Relaxed point defects in OsCa15O16 (Im-3m)

Each is one defect in a periodic cell, named by the atoms that it adds and removes. Nearby atoms may have rearranged, and its site needn't be the most stable one. Unless it was free, the lattice is the bulk crystal's, which may come from another functional.

O in place of one Ca atom (Ca29O33Os2, charge -1, atomic moments summing to 1 μB), loosely relaxed in r2SCAN:
64
Lattice="0 0 -9.4978 0 9.4978 0 9.4978 0 0" pbc="T T T"
Ca 4.784 0 -9.495
Ca 0.056 4.748 -9.489
Ca 4.76 4.749 -9.437
O 0.058 4.748 -7.294
O 0.036 0 -7.217
Ca 7.301 4.748 -7.158
Ca 2.364 0 -7.146
O 4.786 -0.001 -7.119
Ca 7.206 -0.001 -7.124
Ca 0.04 2.379 -7.108
O 2.41 2.369 -7.127
Ca 4.784 2.417 -7.09
O 7.157 2.38 -7.131
Ca 2.307 4.749 -7.085
Ca 0.041 7.117 -7.108
O 2.411 7.129 -7.127
Ca 4.785 7.08 -7.089
O 7.158 7.116 -7.131
O 4.636 4.748 -7.043
O 6.402 4.746 -5.152
Ca 4.808 0.001 -4.753
O 0.079 2.187 -4.767
Ca 2.325 2.399 -4.755
Ca 2.326 7.101 -4.754
O 0.081 7.313 -4.767
Ca 0.01 0.001 -4.746
O 2.468 0.001 -4.749
O 4.726 2.574 -4.744
Ca 7.301 2.572 -4.749
Os 4.609 4.749 -4.74
O 2.623 4.75 -4.741
O 4.728 6.923 -4.742
Ca 7.301 6.924 -4.749
O 7.124 9.497 -4.749
O 8.187 4.748 -4.384
O 4.751 4.749 -2.608
Ca 2.346 0 -2.355
O 4.777 0 -2.383
Ca 7.205 0 -2.375
Ca 0.025 2.42 -2.419
O 2.41 2.377 -2.379
Ca 4.776 2.388 -2.4
O 7.13 2.378 -2.373
Ca 2.322 4.749 -2.407
Ca 7.233 4.748 -2.365
Ca 0.025 7.077 -2.419
O 2.411 7.121 -2.379
Ca 4.776 7.109 -2.399
O 7.131 7.119 -2.372
O 0.028 -0.001 -2.291
O 0.086 4.748 -2.154
Os 0.033 -0.001 -0.006
O 2.355 0 -0.004
O 0.033 2.287 -0.008
Ca 2.354 2.344 -0.004
Ca 7.209 2.33 -0.004
O 4.78 2.379 -0.007
O 2.447 4.749 -0.014
O 7.116 4.748 0
O 4.781 7.118 -0.006
O 0.033 7.21 -0.009
Ca 2.355 7.154 -0.004
Ca 7.209 7.165 -0.003
O 7.213 9.496 -0.002

O in place of one Ca atom (Ca29O33Os2, charge -3, atomic moments summing to 0.9 μB), loosely relaxed in r2SCAN:
64
Lattice="0 0 -9.4978 0 9.4978 0 9.4978 0 0" pbc="T T T"
O 2.444 4.749 -9.47
Ca 4.742 4.749 -9.47
O 7.115 4.748 -9.492
Ca 0.062 4.749 -9.438
O 0.037 0 -7.224
O 7.172 2.375 -7.159
O 0.03 4.748 -7.25
Ca 7.257 4.748 -7.176
O 7.172 7.122 -7.159
Ca 2.37 0.001 -7.132
O 4.79 0 -7.136
Ca 7.204 0 -7.099
Ca 0.044 2.375 -7.099
O 2.409 2.36 -7.144
Ca 4.794 2.439 -7.067
O 4.622 4.749 -7.112
Ca 0.043 7.122 -7.1
O 2.409 7.139 -7.145
Ca 4.794 7.059 -7.068
Ca 2.311 4.75 -7.017
O 6.386 4.745 -5.21
O 2.459 0.001 -4.752
Ca 4.82 0.001 -4.754
O 7.14 -0.001 -4.751
O 0.092 2.172 -4.803
Ca 2.366 2.456 -4.756
O 4.742 2.462 -4.762
Os 4.514 4.749 -4.769
Ca 2.367 7.045 -4.757
O 4.742 7.035 -4.762
O 0.094 7.327 -4.805
Ca 0.008 0 -4.727
Ca 7.321 2.717 -4.746
O 2.352 4.751 -4.71
Ca 7.319 6.778 -4.747
O 8.32 4.752 -4.158
Ca 0.021 2.524 -2.493
O 4.749 4.749 -2.52
Ca 0.02 6.968 -2.498
Ca 2.334 0 -2.372
O 4.78 -0.001 -2.372
O 2.411 2.365 -2.374
Ca 4.778 2.402 -2.445
O 7.132 2.371 -2.362
Ca 2.374 4.749 -2.432
Ca 7.18 4.748 -2.355
O 2.411 7.133 -2.374
Ca 4.778 7.094 -2.445
O 7.131 7.126 -2.362
Ca 7.216 9.497 -2.401
O 0.026 9.496 -2.288
O 0.183 4.746 -2.035
Os 0.031 -0.001 -0.009
O 2.352 0 -0.006
Ca 4.782 0 -0.003
O 0.032 2.282 -0.018
Ca 7.213 2.324 -0.016
Ca 2.351 2.353 -0.013
O 4.782 2.371 -0.016
Ca 2.351 7.146 -0.014
O 4.781 7.127 -0.016
O 0.031 7.215 -0.02
Ca 7.213 7.172 -0.016
O 7.213 9.497 -0.005

O in place of one Os atom (Ca30O33Os, charge -2), loosely relaxed in r2SCAN:
64
Lattice="0 0 -9.4978 0 9.4978 0 9.4978 0 0" pbc="T T T"
O 8.148 9.315 -9.492
Ca 2.307 0 -7.165
Ca 0.02 2.308 -7.186
Ca 0.014 7.197 -7.202
Ca 7.222 9.492 -7.188
O 2.398 2.383 -7.116
Ca 4.763 2.386 -7.11
O 7.135 2.369 -7.128
O 0.01 4.748 -7.084
Ca 2.402 4.75 -7.107
Ca 7.123 4.749 -7.101
O 2.396 7.115 -7.115
Ca 4.76 7.111 -7.108
O 7.126 7.123 -7.124
O 4.744 9.497 -7.094
O 4.765 4.748 -7.044
O 0.039 0.007 -6.942
O 2.432 0.001 -4.749
O 0.011 2.415 -4.748
Ca 2.404 2.392 -4.749
Ca 7.125 2.387 -4.749
O 4.766 2.453 -4.749
O 2.47 4.749 -4.75
Os 4.765 4.748 -4.748
O 7.061 4.746 -4.748
Ca 0.016 4.752 -4.749
O 4.765 7.043 -4.748
O 0.01 7.086 -4.748
Ca 2.4 7.109 -4.749
Ca 7.124 7.106 -4.749
Ca 0.016 9.496 -4.749
Ca 4.763 9.497 -4.749
O 7.105 9.495 -4.748
O 0.039 0.007 -2.555
O 4.766 4.748 -2.453
O 2.399 2.383 -2.382
Ca 4.764 2.386 -2.388
O 7.135 2.369 -2.369
O 0.01 4.748 -2.413
Ca 2.402 4.75 -2.392
Ca 7.123 4.749 -2.395
O 2.397 7.116 -2.383
Ca 4.76 7.11 -2.39
O 7.127 7.123 -2.372
O 4.744 9.497 -2.404
Ca 2.309 0 -2.335
Ca 0.021 2.309 -2.311
Ca 0.015 7.198 -2.294
Ca 7.223 9.492 -2.309
Ca 4.6 0.001 -0.001
O 6.688 0.059 -0.002
Ca 2.304 2.329 0
Ca 7.212 2.343 0.001
O 4.741 2.405 -0.001
O 0.024 2.539 0
Ca 0.018 4.74 0.001
O 2.43 4.742 -0.001
Ca 4.756 4.747 0.001
O 7.101 4.744 0.001
O 0.049 6.926 0
O 4.742 7.092 0
Ca 2.309 7.162 0
Ca 7.202 7.17 0.001
O 2.439 9.495 0

Ca in place of one O atom (Ca31O31Os2, charge +2, atomic moments summing to 1.4 μB), loosely relaxed in r2SCAN:
64
Lattice="0 0 -9.4978 0 9.4978 0 9.4978 0 0" pbc="T T T"
O 7.231 0.073 -9.459
O 4.727 2.346 -9.497
Ca 7.082 2.459 -9.475
Ca 4.816 4.715 -9.494
O 7.113 4.774 -9.496
O 4.795 7.122 -9.496
Ca 7.213 7.122 -9.493
Ca 2.55 6.806 -9.42
Os 9.148 0.626 -8.831
O 4.737 0.002 -7.156
Ca 0.014 7.096 -7.176
O 2.404 7.124 -7.163
O 2.34 2.36 -7.137
Ca 4.742 2.421 -7.08
O 7.073 2.439 -7.062
Ca 2.422 4.721 -7.061
O 0.013 4.774 -7.112
Ca 7.076 4.781 -7.074
Ca 4.789 7.094 -7.084
O 7.136 7.155 -7.13
Ca 2.402 9.492 -7.068
Ca 7.085 0.027 -7.043
Ca 9.454 2.533 -6.968
O 4.742 4.761 -7.047
O -0.001 9.423 -7.012
Ca 4.821 0.005 -4.784
Ca 2.42 2.438 -4.776
Ca 9.483 4.738 -4.761
O 0.022 7.072 -4.807
Ca 2.424 7.068 -4.783
Ca 7.088 7.09 -4.767
O 2.443 9.495 -4.835
Ca 9.492 9.478 -4.781
O 7.118 0.004 -4.731
O 0.012 2.387 -4.725
Ca 7.075 2.428 -4.72
O 4.74 2.452 -4.739
O 2.448 4.756 -4.742
Os 4.748 4.757 -4.742
O 7.039 4.765 -4.737
O 4.75 7.059 -4.742
Ca 2.55 0.078 -2.688
Ca 9.432 6.944 -2.553
O 0.064 9.443 -2.582
O 4.795 0.002 -2.381
Ca 7.212 0.009 -2.383
Ca 0.007 2.322 -2.399
O 2.398 2.335 -2.372
Ca 4.785 2.415 -2.404
O 0.021 4.69 -2.427
Ca 2.421 4.714 -2.43
Ca 7.085 4.734 -2.41
O 4.747 4.757 -2.44
Ca 4.785 7.095 -2.404
O 7.145 7.127 -2.374
O 7.13 2.373 -2.35
O 2.352 7.224 -2.274
Ca 0.938 8.686 -0.811
O 9.459 2.465 -0.075
O 0.063 6.91 -0.059
Ca 2.383 2.422 -0.003
O 2.436 4.658 -0.004
Ca 9.487 4.705 -0.021
Ca 4.925 9.496 -0.007

Ca in place of one O atom (Ca31O31Os2, charge +4), loosely relaxed in r2SCAN:
64
Lattice="0 0 -9.4978 0 9.4978 0 9.4978 0 0" pbc="T T T"
O 4.731 2.32 -9.491
O 0.019 2.382 -9.451
Ca 2.432 2.446 -9.488
Ca 7.026 2.51 -9.457
O 2.431 4.629 -9.493
O 7.117 4.756 -9.491
Ca 2.556 6.747 -9.416
Os 9.036 0.638 -8.86
O 4.731 0.006 -7.18
Ca 0.009 7.082 -7.161
O 2.389 7.158 -7.186
O 0.019 0.049 -7.116
Ca 2.431 0.009 -7.053
O 2.339 2.352 -7.146
Ca 4.742 2.429 -7.068
O 7.076 2.427 -7.071
O 0.015 4.782 -7.111
Ca 7.076 4.786 -7.063
Ca 4.783 7.091 -7.092
O 7.141 7.187 -7.144
Ca 7.025 0.041 -6.988
Ca 2.419 4.725 -7.046
O 4.739 4.764 -7.034
Ca 9.452 2.555 -6.945
O 2.431 0.004 -4.869
Ca 4.814 0.001 -4.776
Ca 2.419 2.451 -4.772
Ca 9.482 4.747 -4.754
O 0.023 7.097 -4.816
Ca 2.418 7.071 -4.788
Ca 7.085 7.083 -4.772
Ca 9.487 9.488 -4.786
O 7.118 0.007 -4.742
O 0.014 2.389 -4.717
Ca 7.075 2.434 -4.712
O 4.739 2.464 -4.734
O 2.47 4.761 -4.737
Os 4.749 4.757 -4.741
O 7.022 4.762 -4.735
O 4.744 7.043 -4.749
Ca 2.556 0.081 -2.752
Ca 9.419 6.936 -2.563
O 0.06 9.461 -2.568
O 4.744 4.749 -2.456
O 4.785 0 -2.361
Ca 0.007 2.34 -2.419
Ca 4.782 2.405 -2.407
O 0.023 4.684 -2.403
Ca 2.417 4.709 -2.426
Ca 7.084 4.727 -2.414
Ca 4.781 7.089 -2.408
O 7.142 7.118 -2.381
Ca 7.199 9.486 -2.439
O 2.388 2.311 -2.339
O 7.14 2.354 -2.312
O 2.345 7.257 -2.241
Ca 0.978 8.663 -0.832
Ca 4.814 4.725 0
Ca 9.487 4.713 -0.012
O 0.06 6.93 -0.039
O 4.785 7.139 0
Ca 7.201 7.06 -0.012
Ca 4.987 9.482 -0.017
O 7.347 9.494 -0.005

Ca in place of one O atom (Ca31O31Os2, charge -2), loosely relaxed in r2SCAN:
64
Lattice="0 0 -9.4978 0 9.4978 0 9.4978 0 0" pbc="T T T"
Ca 7.171 2.293 -9.46
O 4.748 2.368 -9.484
Ca 4.814 4.676 -9.494
Ca 2.51 6.903 -9.475
Ca 2.307 2.341 -9.432
Os 9.45 0.809 -8.69
Ca 7.17 0.038 -7.205
Ca 2.307 0.067 -7.157
Ca 0.013 7.176 -7.232
O 4.748 0.014 -7.13
Ca 4.77 2.409 -7.089
O 0.023 4.829 -7.099
Ca 2.443 4.756 -7.076
Ca 7.102 4.775 -7.104
O 2.413 7.096 -7.147
Ca 4.775 7.132 -7.128
O 7.119 7.125 -7.137
O 2.468 2.484 -7.015
O 7.068 2.476 -7.023
O 4.771 4.778 -7.037
Ca 0.028 2.568 -6.931
O 9.473 9.377 -6.867
Ca 4.814 0.005 -4.823
Ca 0.009 4.741 -4.757
O 0.015 7.048 -4.792
Ca 2.417 7.093 -4.802
O 4.764 7.05 -4.768
Ca 7.111 7.112 -4.789
O 2.458 9.496 -4.82
O 7.109 9.497 -4.752
Ca 9.485 9.479 -4.766
O 0.023 2.399 -4.67
Ca 2.443 2.423 -4.743
Ca 7.103 2.395 -4.723
O 4.771 2.461 -4.72
O 2.466 4.76 -4.739
Os 4.769 4.755 -4.744
O 7.064 4.759 -4.739
Ca 2.511 0.023 -2.596
O 0.048 9.408 -2.624
O 0.016 4.706 -2.45
Ca 9.48 6.976 -2.522
O 4.795 9.48 -2.494
O 2.413 2.352 -2.403
Ca 4.775 2.37 -2.366
O 7.119 2.361 -2.373
Ca 2.418 4.697 -2.406
O 4.765 4.731 -2.449
Ca 7.111 4.709 -2.386
O 2.37 7.1 -2.398
Ca 4.781 7.085 -2.413
O 7.147 7.085 -2.413
Ca 0.014 2.266 -2.323
Ca 7.183 9.488 -2.33
Ca 0.794 8.8 -0.699
O 9.473 2.632 -0.121
O 0.047 6.875 -0.09
O 6.842 9.424 -0.074
O 2.458 4.679 -0.003
O 7.109 4.746 -0.002
Ca 9.485 4.733 -0.02
O 4.795 7.005 -0.019
Ca 7.183 7.167 -0.01
Ca 4.705 9.476 -0.023

Ca in place of one O atom (Ca31O31Os2, charge -4, atomic moments summing to 1.9 μB), relaxed in r2SCAN:
64
Lattice="0 0 -9.4978 0 9.4978 0 9.4978 0 0" pbc="T T T"
O 4.773 2.297 -9.481
O 7.141 4.676 -9.47
Ca 2.318 2.249 -9.395
Os 0.093 0.657 -8.497
Ca 2.523 9.215 -7.426
Ca 9.083 2.796 -7.319
O 4.743 4.746 -7.293
Ca 9.486 7.052 -7.311
O 2.441 7.032 -7.196
O 4.817 9.453 -7.165
Ca 7.249 9.479 -7.183
Ca 4.792 2.368 -7.092
Ca 2.445 4.784 -7.109
Ca 6.969 4.797 -7.054
O 0.071 4.872 -7.116
Ca 4.792 7.046 -7.106
O 7.13 7.1 -7.146
O 6.972 2.45 -7.049
O 2.615 2.582 -6.976
O 0.184 9.04 -6.714
Ca 1.191 1.324 -6.048
Ca 7.035 7.003 -4.751
Ca 2.333 7.075 -4.789
O 4.634 7.236 -4.772
Ca 4.792 9.464 -4.776
O 4.897 2.198 -4.675
Ca 7.103 2.345 -4.718
O 9.409 2.411 -4.745
O 7.239 4.64 -4.736
Ca 9.484 4.74 -4.733
O 2.222 4.863 -4.716
Os 5.03 5.036 -4.701
O 9.427 6.989 -4.655
O 7.085 9.424 -4.737
Ca 2.843 2.787 -4.585
Ca 9.278 9.177 -4.598
O 0.008 9.441 -2.474
Ca 0.041 2.27 -2.389
O 7.144 2.315 -2.355
O 0.011 4.693 -2.402
Ca 7.079 4.702 -2.399
Ca 4.756 7.034 -2.431
O 2.374 7.096 -2.405
O 7.139 7.087 -2.369
O 4.781 9.45 -2.418
Ca 4.804 2.326 -2.316
O 2.425 2.382 -2.349
Ca 2.408 4.753 -2.35
Ca 9.496 7.104 -2.307
Ca 7.163 9.44 -2.307
Ca 2.347 9.491 -2.309
O 4.74 4.669 -2.225
O 9.474 2.48 -0.153
Ca 0.007 4.698 -0.095
O 0.014 6.865 -0.097
Ca 2.346 7.089 -0.07
O 2.671 9.368 -0.135
O 7.006 9.401 -0.067
Ca 7.166 2.229 0
O 2.373 4.7 -0.01
Ca 4.758 4.678 -0.002
O 4.775 7.037 -0.024
Ca 7.187 7.118 -0.01
Ca 4.831 9.415 -0.04

Ca in place of one O atom (Ca31O31Os2, charge +3, atomic moments summing to 0.4 μB), relaxed in r2SCAN:
64
Lattice="0 0 -9.4978 0 9.4978 0 9.4978 0 0" pbc="T T T"
O 7.259 0.013 -9.486
O 4.739 2.345 -9.489
O 0.004 2.37 -9.474
Ca 2.428 2.409 -9.492
Ca 7.026 2.5 -9.454
O 2.432 4.641 -9.494
Ca 4.814 4.724 -9.497
O 7.126 4.76 -9.492
Ca 2.567 6.795 -9.417
Os 9.003 0.616 -8.882
O 4.739 0.009 -7.154
Ca 0.014 7.078 -7.162
O 2.395 7.136 -7.165
O 0.004 0.025 -7.128
Ca 2.428 0.005 -7.09
O 2.346 2.363 -7.135
Ca 4.741 2.436 -7.062
O 7.069 2.441 -7.058
O 0.012 4.77 -7.111
Ca 7.076 4.785 -7.062
Ca 4.786 7.09 -7.084
O 7.143 7.179 -7.138
Ca 7.026 0.045 -6.998
Ca 9.46 2.527 -6.971
Ca 2.423 4.725 -7.049
O 4.743 4.766 -7.05
O 2.431 0.004 -4.858
Ca 4.814 0.002 -4.775
Ca 2.422 2.45 -4.773
Ca 9.491 4.742 -4.757
O 0.021 7.092 -4.812
Ca 2.423 7.071 -4.781
Ca 7.088 7.084 -4.77
Ca 0.001 9.485 -4.794
O 7.126 0.006 -4.739
O 0.012 2.387 -4.728
O 4.743 2.449 -4.732
Ca 7.076 2.436 -4.714
O 2.45 4.761 -4.737
Os 4.75 4.758 -4.741
O 7.046 4.764 -4.735
O 4.75 7.06 -4.746
Ca 2.566 0.082 -2.704
Ca 9.434 6.947 -2.551
O 0.063 9.466 -2.576
O 4.811 0.001 -2.386
Ca 0.014 2.336 -2.42
O 2.394 2.334 -2.362
Ca 4.785 2.415 -2.408
O 0.021 4.686 -2.407
Ca 2.423 4.718 -2.428
Ca 7.087 4.729 -2.414
O 4.75 4.753 -2.439
Ca 4.786 7.088 -2.411
O 7.149 7.117 -2.382
Ca 7.203 9.489 -2.422
O 7.143 2.361 -2.32
O 2.345 7.235 -2.263
Ca 0.97 8.695 -0.803
Ca 0.001 4.704 -0.014
O 0.063 6.922 -0.032
O 4.811 7.113 0.001
Ca 7.203 7.076 -0.009
Ca 4.888 9.479 -0.019

Ca in place of one O atom (Ca31O31Os2, charge +1, atomic moments summing to 1.3 μB), loosely relaxed in r2SCAN:
64
Lattice="0 0 -9.4978 0 9.4978 0 9.4978 0 0" pbc="T T T"
Ca 2.359 2.389 -9.483
O 4.727 2.36 -9.492
Ca 7.103 2.418 -9.465
O 2.443 4.655 -9.495
Ca 4.823 4.706 -9.492
O 7.113 4.768 -9.495
Ca 7.213 7.146 -9.494
O 7.105 0.049 -9.449
Ca 2.553 6.819 -9.43
Os 9.241 0.67 -8.828
Ca 0.009 7.098 -7.181
O 2.403 7.119 -7.159
Ca 2.359 0.016 -7.11
O 4.728 0.006 -7.139
Ca 7.103 0.034 -7.081
O 2.38 2.403 -7.096
Ca 4.749 2.418 -7.079
Ca 2.425 4.73 -7.057
O 0.014 4.774 -7.11
Ca 7.081 4.776 -7.079
Ca 4.782 7.104 -7.091
O 7.125 7.139 -7.128
O 7.068 2.451 -7.047
Ca 9.472 2.522 -6.977
O 4.746 4.765 -7.043
O 9.458 9.381 -6.983
O 2.443 0.003 -4.844
Ca 4.823 0.007 -4.792
Ca 2.424 2.442 -4.768
Ca 9.486 4.736 -4.763
O 0.021 7.06 -4.798
Ca 2.421 7.076 -4.784
Ca 7.096 7.098 -4.772
Ca 9.484 9.473 -4.786
O 7.113 0.003 -4.73
O 0.014 2.388 -4.725
Ca 7.081 2.419 -4.722
O 4.746 2.456 -4.733
O 2.45 4.761 -4.738
Os 4.752 4.758 -4.741
O 7.043 4.764 -4.735
O 4.754 7.058 -4.747
Ca 2.553 0.068 -2.679
O 0.07 9.44 -2.597
Ca 9.448 6.959 -2.539
Ca 7.214 0.003 -2.351
Ca 0.009 2.318 -2.401
O 2.403 2.34 -2.38
Ca 4.782 2.407 -2.393
O 7.124 2.37 -2.359
O 0.021 4.701 -2.439
Ca 2.421 4.715 -2.422
Ca 7.095 4.726 -2.401
O 4.754 4.752 -2.441
Ca 4.788 7.093 -2.406
O 7.149 7.115 -2.383
O 4.803 9.496 -2.407
O 2.362 7.194 -2.305
Ca 0.954 8.719 -0.78
O 9.458 2.515 -0.118
O 0.069 6.901 -0.059
Ca 9.484 4.713 -0.026
O 4.803 7.091 -0.002
Ca 4.851 9.491 -0.007

Ca in place of one O atom (Ca31O31Os2, charge -1, atomic moments summing to 0.4 μB), relaxed in r2SCAN:
64
Lattice="0 0 -9.4978 0 9.4978 0 9.4978 0 0" pbc="T T T"
Ca 7.182 2.297 -9.471
O 4.733 2.359 -9.487
O 2.451 4.692 -9.493
Ca 4.818 4.684 -9.49
Ca 2.5 6.877 -9.457
Ca 2.328 2.395 -9.438
Os 0.039 0.78 -8.718
Ca 7.181 0.027 -7.2
O 2.419 7.119 -7.153
Ca 0.012 7.165 -7.23
O 4.733 0.011 -7.14
Ca 2.328 0.061 -7.104
Ca 4.779 2.414 -7.084
O 0.028 4.817 -7.103
Ca 2.446 4.76 -7.059
Ca 7.107 4.768 -7.104
Ca 4.78 7.124 -7.114
O 7.119 7.126 -7.141
O 7.095 2.449 -7.049
O 2.475 2.483 -7.016
O 4.775 4.776 -7.038
Ca 0.033 2.555 -6.943
O 9.492 9.377 -6.883
O 2.451 0.006 -4.807
Ca 4.817 0.008 -4.815
Ca 0.001 4.737 -4.762
O 0.017 7.046 -4.797
Ca 2.412 7.093 -4.795
O 4.757 7.054 -4.762
Ca 7.104 7.103 -4.791
O 7.098 9.493 -4.757
Ca 9.472 9.477 -4.771
O 0.029 2.396 -4.682
Ca 2.447 2.44 -4.739
Ca 7.107 2.393 -4.73
O 4.776 2.461 -4.723
O 2.465 4.771 -4.728
Os 4.768 4.757 -4.742
O 7.059 4.753 -4.744
Ca 2.5 0.041 -2.622
O 0.02 9.408 -2.626
O 0.017 4.701 -2.453
Ca 9.458 6.96 -2.538
O 4.762 9.484 -2.458
O 2.419 2.346 -2.38
Ca 4.78 2.384 -2.375
O 7.12 2.357 -2.372
Ca 2.413 4.704 -2.407
O 4.758 4.737 -2.445
Ca 7.105 4.707 -2.395
O 2.366 7.138 -2.361
Ca 4.779 7.082 -2.416
O 7.138 7.089 -2.409
Ca 0.013 2.269 -2.334
Ca 7.174 9.487 -2.334
Ca 0.801 8.751 -0.747
O 9.492 2.616 -0.122
O 0.02 6.873 -0.091
O 6.854 9.447 -0.051
O 7.098 4.74 -0.005
Ca 9.472 4.728 -0.022
O 4.763 7.04 -0.014
Ca 7.173 7.163 -0.011
Ca 4.726 9.483 -0.016

Ca in place of one O atom (Ca31O31Os2, charge -3, atomic moments summing to 0.5 μB), loosely relaxed in r2SCAN:
64
Lattice="0 0 -9.4978 0 9.4978 0 9.4978 0 0" pbc="T T T"
O 9.435 9.492 -7.28
O 2.375 2.459 -7.219
O 2.381 7.047 -7.206
Ca 2.335 9.496 -7.247
O 4.828 9.486 -7.216
Ca 7.141 9.494 -7.162
Ca 0.041 2.309 -7.117
Ca 4.711 2.359 -7.07
O 7.125 2.377 -7.133
Ca 2.408 4.749 -7.113
O 4.77 4.745 -7.07
Ca 7.099 4.745 -7.097
O 9.493 4.748 -7.135
Ca 4.72 7.126 -7.079
O 7.127 7.113 -7.132
Ca 0.037 7.18 -7.116
O 7.124 0.002 -4.764
Ca 7.105 2.401 -4.754
Ca 2.414 2.486 -4.757
O 4.811 2.516 -4.752
Ca 0.006 4.746 -4.751
Os 4.81 4.749 -4.756
O 7.071 4.743 -4.755
O 2.471 4.754 -4.763
Ca 2.399 7.009 -4.751
O 4.783 7.023 -4.762
Ca 7.095 7.086 -4.752
O 9.421 2.454 -4.744
O 9.416 7.036 -4.747
Ca 2.382 9.487 -4.698
Ca 4.848 9.485 -4.748
Ca 9.399 9.489 -4.74
Ca 0.028 2.319 -2.382
Ca 4.718 2.362 -2.438
O 7.122 2.376 -2.372
Ca 2.407 4.746 -2.407
O 4.769 4.742 -2.444
Ca 7.099 4.746 -2.415
O 9.494 4.747 -2.366
Ca 4.719 7.126 -2.439
O 7.124 7.113 -2.372
Ca 0.031 7.177 -2.383
O 9.466 0.003 -2.293
O 2.372 2.438 -2.318
O 2.375 7.048 -2.309
Ca 2.355 9.49 -2.255
O 4.829 9.493 -2.3
Ca 7.152 9.492 -2.349
O 2.28 -0.001 -0.012
Ca 7.147 2.339 -0.004
O 9.476 2.309 -0.005
Ca 2.341 2.351 -0.012
O 4.752 2.38 -0.009
Ca 0.008 4.745 -0.001
O 2.376 4.747 -0.013
Ca 4.743 4.745 -0.009
O 7.124 4.747 -0.007
Ca 2.341 7.143 -0.008
O 4.753 7.108 -0.008
Ca 7.148 7.155 -0.004
O 9.477 7.179 -0.001
Ca 4.743 9.493 -0.006
O 7.174 9.495 -0.007
Os 9.434 9.494 -0.013

Os in place of one O atom (Ca30O31Os3, charge +2), loosely relaxed in r2SCAN:
64
Lattice="0 0 -9.4978 0 9.4978 0 9.4978 0 0" pbc="T T T"
Ca 4.803 4.668 -9.489
O 7.128 4.717 -9.491
Ca 9.456 4.732 -9.488
O 4.754 7.06 -9.45
Ca 7.1 7.103 -9.468
O 9.388 7.174 -9.433
Ca 2.52 6.667 -9.177
O 9.453 9.489 -7.393
O 2.367 2.339 -7.159
Ca 2.381 9.455 -7.188
O 4.76 9.483 -7.15
Ca 4.752 2.387 -7.112
O 7.127 2.369 -7.129
Ca 9.493 2.357 -7.141
O 0.008 4.731 -7.121
Ca 7.089 4.742 -7.075
O 7.123 7.12 -7.084
Ca 9.485 7.113 -7.11
Ca 7.108 9.492 -7.138
Ca 2.404 4.659 -7.008
O 4.735 4.732 -7.049
O 2.374 7.036 -7.001
Ca 4.778 7.067 -7.025
O 2.34 9.496 -4.943
Ca 4.802 0.009 -4.831
O 7.127 0.008 -4.782
Ca 9.456 0.01 -4.767
O 0.007 2.376 -4.766
O 4.734 2.45 -4.767
Ca 7.087 2.424 -4.756
Ca 2.402 2.491 -4.839
O 2.429 4.795 -4.703
Os 4.734 4.765 -4.733
O 7.034 4.761 -4.738
Ca 9.471 4.773 -4.725
Ca 2.395 7.107 -4.744
O 4.729 7.066 -4.693
Ca 7.089 7.096 -4.718
O 0.012 7.15 -4.697
Ca 2.518 0.32 -2.83
O 2.373 2.497 -2.462
O 4.753 0.049 -2.439
Ca 7.098 0.031 -2.396
O 7.122 2.414 -2.379
Ca 9.484 2.388 -2.385
Ca 4.776 2.474 -2.432
Ca 2.394 4.754 -2.391
O 4.728 4.805 -2.432
Ca 7.088 4.781 -2.403
Ca 4.759 7.139 -2.36
O 9.387 0.065 -2.325
O 0.011 4.802 -2.348
O 7.102 7.152 -2.347
Ca 9.451 7.201 -2.298
O 2.401 7.433 -2.065
Os 1.969 8.891 -0.609
O 7.219 0.001 0.001
O 9.453 2.106 -0.009
Ca 2.381 2.31 -0.043
O 4.761 2.348 -0.016
Ca 7.108 2.361 -0.006
O 2.341 4.555 -0.002
Os 0.015 9.489 -0.01
Ca 4.838 9.496 -0.002

Os in place of one O atom (Ca30O31Os3, charge +4), loosely relaxed in r2SCAN:
64
Lattice="0 0 -9.4978 0 9.4978 0 9.4978 0 0" pbc="T T T"
Ca 4.825 0.01 -9.487
Ca 0.011 4.824 -9.487
O 7.156 4.753 -9.48
O 4.752 7.156 -9.48
O 2.112 0.075 -9.422
O 0.075 2.111 -9.422
Os 1.475 1.48 -8.017
O 0.076 0.076 -7.387
Ca 4.734 2.365 -7.133
O 6.993 2.374 -7.124
Ca 2.365 4.734 -7.134
Ca 7.029 4.807 -7.09
O 9.447 4.814 -7.104
O 2.375 6.994 -7.122
Ca 4.806 7.029 -7.087
O 7.144 7.144 -7.12
Ca 9.483 7.12 -7.112
O 4.813 9.446 -7.105
Ca 7.12 9.484 -7.112
O 4.708 4.707 -7.009
Ca 9.11 2.631 -6.866
Ca 2.63 9.113 -6.871
Ca 2.364 2.364 -4.763
O 4.707 2.488 -4.791
O 2.491 4.707 -4.79
Os 4.737 4.735 -4.762
Ca 0.011 0.011 -4.674
O 7.157 0.018 -4.745
Ca 7.028 2.409 -4.691
O 9.446 2.394 -4.684
O 6.991 4.751 -4.747
Ca 9.476 4.801 -4.696
Ca 2.41 7.03 -4.692
O 4.752 6.991 -4.746
Ca 7.113 7.114 -4.73
O 0.018 7.156 -4.745
O 2.393 9.446 -4.686
Ca 4.8 9.476 -4.698
O 2.376 2.376 -2.503
Ca 4.806 2.41 -2.469
Ca 2.409 4.806 -2.467
O 4.751 4.752 -2.507
Ca 7.137 0 -2.36
O 7.144 2.378 -2.354
Ca 9.483 2.386 -2.378
Ca 7.113 4.769 -2.383
Ca 0 7.138 -2.359
O 2.378 7.144 -2.354
Ca 4.769 7.113 -2.385
O 7.135 7.135 -2.363
Ca 2.386 9.483 -2.379
O 4.752 0.018 -2.341
O 0.018 4.753 -2.342
O 9.495 9.495 -2.191
Ca 2.629 2.626 -0.384
O 4.812 2.393 -0.052
O 2.392 4.811 -0.051
Ca 7.119 2.386 -0.014
Ca 4.799 4.8 -0.022
Ca 2.385 7.119 -0.015
Ca 7.137 7.138 0
O 9.495 7.307 -0.003
O 7.306 9.495 -0.003
Os 9.463 9.463 -0.034
